Relaxed structures from a DFT study of N on O's site in amorphous In-Ga-Zn oxide (In:Ga:Zn = 1:4:1)

They can include metastable forms and reference structures, such as a clean host or a free molecule. Learned potentials proposed many of the starting structures, and made any amorphous part.

A periodic cell (Ga48In12NO101Zn12, charge -1), relaxed in HSE06:
174
Lattice="12.8 0 0 0 12.8 0 0 0 12.8" pbc="T T T"
O 7.469 4.611 0.174
O 5.459 0.107 0.259
O 0.034 3.934 0.326
Zn 11.954 5.697 0.294
O 11.111 10.755 0.327
O 4.94 3.953 0.401
O 2.719 5.97 0.377
O 8.488 9.928 0.407
Ga 5.375 2.001 0.532
O 11.808 1.267 0.629
O 9.572 2.997 0.601
Ga 1.748 10.722 0.56
In 7.039 11.475 0.591
Zn 1.709 7.644 0.878
Ga 2.677 0.85 1.178
Zn 8.755 1.35 1.241
O 10.313 5.604 1.228
O 10.807 8.379 1.347
Ga 4.361 8.838 1.327
Zn 1.452 4.674 1.356
O 7.913 6.924 1.483
O 2.597 9.229 1.629
O 2.895 11.908 1.63
O 6.835 2.191 1.684
Ga 9.859 10.01 1.674
In 4.251 5.392 1.769
O 0.384 6.492 1.799
O 5.77 9.995 1.758
Ga 7.08 4.07 1.936
O 4.118 1.711 1.973
O 4.989 7.276 2.039
Ga 10.089 3.999 2.053
Ga 9.612 7.164 2.115
O 1.483 1.865 2.154
Ga 12.462 1.793 2.26
O 0.545 11.142 2.38
Zn 6.798 8.056 2.514
O 7.152 12.133 2.602
O 11.58 3.302 2.925
O 2.648 4.431 2.896
O 8.841 8.869 3.012
O 10.164 11.294 2.977
O 9.353 1.217 3.105
O 8.547 4.136 3.059
O 5.707 4.596 3.073
In 5.666 0.942 3.202
Ga 2.126 11.52 3.258
Ga 12.399 6.982 3.389
Ga 11.908 11.488 3.461
Ga 6.099 10.664 3.567
O 12.094 0.625 3.67
O 10.568 6.627 3.704
In 2.637 2.418 3.937
O 0.102 8.646 3.955
Ga 8.442 12.539 3.982
O 4.945 11.999 4.127
O 6.113 8.87 4.157
O 3.071 7.351 4.398
O 2.824 10.264 4.381
O 2.203 0.159 4.515
Ga 10.607 1.286 4.5
Zn 8.311 2.869 4.504
Zn 12.308 4.093 4.544
Zn 2.284 5.572 4.506
O 7.21 1.203 4.602
O 4.632 2.368 4.622
Ga 1.884 8.721 4.55
O 0.353 5.863 4.686
Ga 8.823 9.448 4.764
O 7.664 10.946 4.811
Ga 5.224 4.262 4.856
O 1.005 2.963 5.105
O 12.656 11.161 5.128
O 10.182 2.815 5.387
Ga 9.933 6.689 5.447
In 4.907 7.776 5.367
O 10.468 9.855 5.449
O 9.649 0.056 5.492
O 5.917 5.963 5.596
O 3.536 4.596 5.706
O 8.471 7.779 5.666
Ga 12.185 9.272 5.75
O 6.777 3.569 5.774
In 3.753 11.594 5.834
Ga 0.889 12.541 5.808
O 9.148 5.159 6.127
In 6.011 1.602 6.315
O 11.4 7.403 6.317
O 1.13 8.741 6.272
O 5.291 10.283 6.422
Ga 7.327 5.201 6.511
O 11.984 4.418 6.582
O 0.056 0.95 6.837
Ga 0.349 2.777 6.879
Ga 12.665 6.157 6.852
Ga 6.96 11.073 6.853
O 4.351 0.461 6.959
Zn 10.286 11.028 7.032
O 1.94 11.516 6.971
O 7.268 0.056 7.101
Ga 10.117 3.696 7.058
O 3.841 8.234 7.126
O 8.45 10.007 7.143
O 1.685 6.236 7.245
Ga 9.037 0.628 7.268
Ga 2.942 4.836 7.442
Ga 8.033 8.278 7.447
Ga 2.122 8.013 7.647
O 12.003 9.937 7.738
O 8.722 2.436 7.775
O 1.752 3.444 7.931
O 6.332 7.827 7.851
Ga 5.135 9.266 8.094
O 11.694 2.59 8.317
O 7.331 5.329 8.348
Ga 0.894 10.714 8.262
N 10.119 12.417 8.33
O 5.809 2.224 8.391
O 10.165 4.779 8.635
O 9.222 7.505 8.604
O 6.331 10.632 8.635
Ga 4.437 0.956 8.704
O 12.43 6.98 8.694
O 3.96 5.331 8.827
Zn 5.653 6.192 8.904
In 11.036 8.461 8.865
In 11.828 0.528 8.955
O 1.756 9.26 8.982
Ga 7.459 2.288 9.239
Ga 8.822 5.817 9.337
O 0.592 12.044 9.465
O 2.955 1.632 9.571
Ga 11.435 3.901 9.573
Ga 1.522 3.148 9.765
O 4.549 8.831 9.793
O 7.742 0.613 9.983
O 0.274 4.602 9.983
Ga 6.714 11.776 9.973
O 4.963 12.613 10.044
Ga 0.436 6.42 10.248
O 2.142 7.027 10.46
O 8.415 11.036 10.508
O 7.741 3.477 10.62
O 0.425 1.917 10.697
O 10.441 9.029 10.785
Zn 1.526 0.093 10.931
In 2.7 9.053 10.879
Ga 9.178 12.671 10.943
O 5.597 5.729 10.952
O 10.965 0.221 11.056
Ga 3.693 2.309 11.125
O 2.691 3.812 11.069
O 9.056 5.762 11.147
O 10.74 3.344 11.15
In 3.535 5.71 11.163
Ga 5.701 8.97 11.225
O 7.379 8.235 11.256
O 5.473 2.365 11.418
Ga 8.754 9.507 11.414
O 5.963 10.8 11.578
Ga 6.191 4.127 11.662
O 12.232 6.918 11.675
O 2.98 10.971 11.741
Ga 4.443 12.07 11.765
Ga 9.082 3.993 11.891
Ga 12.139 2.57 12.111
O 3.017 0.938 12.168
O 4.323 8.414 12.306
Zn 7.788 6.642 12.399
In 11.793 8.876 12.374
O 1.054 9.163 12.384
O 0.763 12.133 12.557
Ga 11.759 12.35 12.6
O 8.557 0.019 12.717
